Relaxed surfaces of MgZnTeSe (P3m1)

Miller indices refer to the conventional cell with roughly a = 4.3 Å, c = 7.0 Å. A slab's termination, or an adsorbate's site, needn't be the most stable one. Unless it was free, the lattice is the bulk crystal's, which may come from another functional.

A (10-10) slab (4 Mg, 4 Se, 4 Te and 4 Zn atoms), relaxed in r2SCAN with the first 8 atoms held:
16
Lattice="4.2793 0 0 0 6.9749 0 0 0 26.6734" pbc="T T F"
Mg 2.14 0.034 10.866
Te 2.14 4.185 10.866
Se 0 0.789 12.101
Zn 0 3.257 12.101
Mg 0 0.034 14.572
Te 0 4.185 14.572
Se 2.14 0.789 15.807
Zn 2.14 3.257 15.807
Te 0 3.995 6.915
Mg 0 6.549 7.751
Zn 2.14 3.363 8.308
Se 2.14 0.783 8.408
Mg 2.14 0.069 18.318
Te 2.14 4.169 18.316
Zn 0 2.839 18.914
Se 0 0.624 19.579

A (11-20) slab (7 Mg, 7 Se, 7 Te and 7 Zn atoms), relaxed in r2SCAN:
28
Lattice="6.9749 0 0 0 7.412 0 0 0 27.158" pbc="T T F"
Te 4.111 0.148 6.901
Se 0.789 4.867 7.127
Zn 3.036 5.367 7.667
Mg 6.679 7.044 7.682
Zn 3.327 1.192 9.177
Se 0.836 1.21 9.334
Mg 0.111 3.691 9.271
Te 4.236 3.702 9.277
Te 4.243 0.007 11.4
Se 0.852 4.929 11.438
Zn 3.326 4.932 11.441
Mg 0.1 7.4 11.483
Se 0.873 1.242 13.579
Zn 3.345 1.224 13.579
Mg 0.105 3.707 13.579
Te 4.256 3.705 13.579
Se 0.852 4.929 15.72
Zn 3.326 4.932 15.717
Mg 0.1 7.4 15.675
Te 4.243 0.007 15.758
Se 0.836 1.21 17.824
Mg 0.111 3.691 17.887
Te 4.236 3.702 17.881
Zn 3.327 1.192 17.981
Zn 3.036 5.367 19.491
Mg 6.679 7.044 19.476
Se 0.789 4.867 20.031
Te 4.111 0.148 20.257

A (20-21) slab (7 Mg, 7 Se, 7 Te and 7 Zn atoms), relaxed in r2SCAN with the first 10 atoms held:
28
Lattice="4.2793 0 0 2.1397 14.4338 0 0 0 27.0868" pbc="T T F"
Te 2.14 3.093 11.807
Se 2.14 13.927 12.129
Mg 2.14 5.823 12.533
Zn 4.279 1.88 12.763
Te 2.14 9.834 13.598
Se 4.279 6.235 13.92
Mg 2.14 12.564 14.324
Zn 4.279 8.621 14.554
Te 4.279 2.141 15.389
Se 4.279 12.976 15.711
Te 4.279 3.913 7.837
Mg 4.279 1.194 7.92
Se 2.14 0.304 8.638
Zn 2.14 2.904 9.253
Mg 4.279 6.117 9.563
Te 4.279 10.673 9.726
Se 2.14 7.14 10.294
Mg 4.279 13.167 10.896
Zn 2.14 9.855 10.985
Mg 4.279 4.85 16.216
Zn 2.14 0.922 16.439
Te 4.279 8.937 17.174
Zn 2.14 7.496 17.422
Se 2.14 5.19 17.533
Mg 4.279 11.747 18.025
Te 2.14 1.274 19.012
Zn 2.14 14.239 19.19
Se 2.14 11.894 19.34

A (01-13) slab (14 Mg, 14 Se, 14 Te and 14 Zn atoms), relaxed in r2SCAN with the first 18 atoms held:
56
Lattice="8.5587 0 0 -2.1397 13.1248 0 0 0 28.1065" pbc="T T F"
Te 2.14 11.642 11.626
Te 6.419 11.642 11.626
Zn 0 12.196 13.068
Zn 4.279 12.196 13.068
Mg 0 6.297 13.173
Mg 4.279 6.297 13.173
Se 2.14 7.744 13.19
Se 6.419 7.744 13.19
Te 2.14 1.657 13.596
Te 6.419 1.657 13.596
Zn 0 2.21 15.038
Zn 4.279 2.21 15.038
Mg 2.14 9.436 15.142
Mg 6.419 9.436 15.142
Se 0 10.884 15.16
Se 4.279 10.884 15.16
Te 0 4.796 15.565
Te 4.279 4.796 15.565
Se 2.119 11.588 7.145
Se 6.448 11.602 7.145
Te 2.143 5.63 7.402
Te 6.42 5.179 7.698
Mg 4.288 10.524 7.748
Mg -0.001 10.463 7.774
Zn 2.151 3.28 8.008
Zn -0.026 5.922 8.989
Zn 4.314 5.952 8.982
Mg 4.377 0.015 9.15
Mg 8.469 0.023 9.154
Se 6.42 1.381 9.202
Se 2.146 1.436 9.366
Te 0.007 8.485 9.688
Te 4.275 8.523 9.666
Mg 6.419 3.694 10.113
Zn 2.141 9.074 11.091
Zn 6.42 9.069 11.085
Se 0.041 4.659 11.204
Se 4.244 4.681 11.194
Mg 2.152 3.234 11.288
Mg 4.367 12.725 16.928
Zn 2.134 5.301 17.085
Zn 6.426 5.288 17.092
Mg -0.107 12.585 17.075
Se 0.042 0.998 17.166
Se 4.241 0.815 17.28
Te 2.157 7.985 17.58
Te 6.428 7.957 17.568
Mg 0.011 3.193 18.412
Mg 4.266 3.156 18.361
Zn 0.011 9.137 18.399
Zn 4.297 9.196 18.353
Se 6.4 4.139 19.209
Se 2.157 4.183 19.219
Zn 2.158 11.942 19.242
Te 4.554 11.431 19.532
Te -0.211 11.341 19.649
